Relaxed crystal structures

Sc6SbSe5 (C2/m), relaxed in r2SCAN+rVV10:
{"group": "C2/m", "cell": {"a": 6.75, "b": 11.693, "c": 6.764, "beta": 109.53}, "sites": [["Sc", "4i", 0.2574, 0, 0.7424], ["Sc", "8j", 0.2415, 0.3288, 0.7392], ["Sb", "2a", 0, 0, 0], ["Se", "2d", 0, 0.5, 0.5], ["Se", "4g", 0, 0.3325, 0], ["Se", "4h", 0, 0.1632, 0.5]]}

Sc6Sb5Se (C2/m), relaxed in r2SCAN+rVV10:
{"group": "C2/m", "cell": {"a": 7.106, "b": 12.279, "c": 7.095, "beta": 109.53}, "sites": [["Sc", "4i", 0.2565, 0, 0.7501], ["Sc", "8j", 0.2448, 0.3366, 0.7451], ["Sb", "2a", 0, 0, 0], ["Sb", "4g", 0, 0.3304, 0], ["Sb", "4h", 0, 0.1659, 0.5], ["Se", "2d", 0, 0.5, 0.5]]}

ScSe (Fm-3m), relaxed in r2SCAN+rVV10:
{"group": "Fm-3m", "cell": {"a": 5.44}, "sites": [["Sc", "4a", 0, 0, 0], ["Se", "4b", 0.5, 0.5, 0.5]]}

Sc2SbTe (P63/mmc), relaxed in r2SCAN+rVV10:
{"group": "P6_3/mmc", "cell": {"a": 4.134, "c": 13.643}, "sites": [["Sc", "4f", "1/3", "2/3", 0.6175], ["Sb", "2a", 0, 0, 0], ["Te", "2c", "1/3", "2/3", 0.25]]}

Sc2SbTe (R-3m), relaxed in r2SCAN+rVV10:
{"group": "R-3m", "cell": {"a": 4.142, "c": 20.368}, "sites": [["Sb", "3a", 0, 0, 0], ["Te", "3b", 0, 0, 0.5], ["Sc", "6c", 0, 0, 0.2542]]}

ScNbSb (I4/mmm), relaxed in r2SCAN+rVV10:
{"group": "I4/mmm", "cell": {"a": 4.068, "c": 15.225}, "sites": [["Sc", "4e", 0, 0, 0.1686], ["Nb", "4c", 0, 0.5, 0], ["Sb", "4e", 0, 0, 0.3611]]}

Sc3Sb2Se (Immm), relaxed in r2SCAN+rVV10:
{"group": "Immm", "cell": {"a": 4.032, "b": 5.749, "c": 12.164}, "sites": [["Sc", "2a", 0, 0, 0], ["Sc", "4i", 0, 0, 0.341], ["Sb", "4j", 0.5, 0, 0.1693], ["Se", "2d", 0.5, 0, 0.5]]}

Sc4SbS3 (P63/mmc), relaxed in r2SCAN+rVV10:
{"group": "P6_3/mmc", "cell": {"a": 3.754, "c": 25.129}, "sites": [["Sc", "4e", 0, 0, 0.1744], ["Sc", "4f", "1/3", "2/3", 0.0597], ["Sb", "2c", "1/3", "2/3", 0.25], ["S", "2a", 0, 0, 0], ["S", "4f", "1/3", "2/3", 0.6173]]}

Sc4SbS3 (C2/m), relaxed in r2SCAN+rVV10:
{"group": "C2/m", "cell": {"a": 12.636, "b": 3.771, "c": 6.588, "beta": 100.03}, "sites": [["Sb", "2a", 0, 0, 0], ["Sc", "4i", 0.1321, 0, 0.3931], ["Sc", "4i", 0.3617, 0, 0.14], ["S", "4i", 0.2559, 0, 0.7499], ["S", "2d", 0, 0.5, 0.5]]}
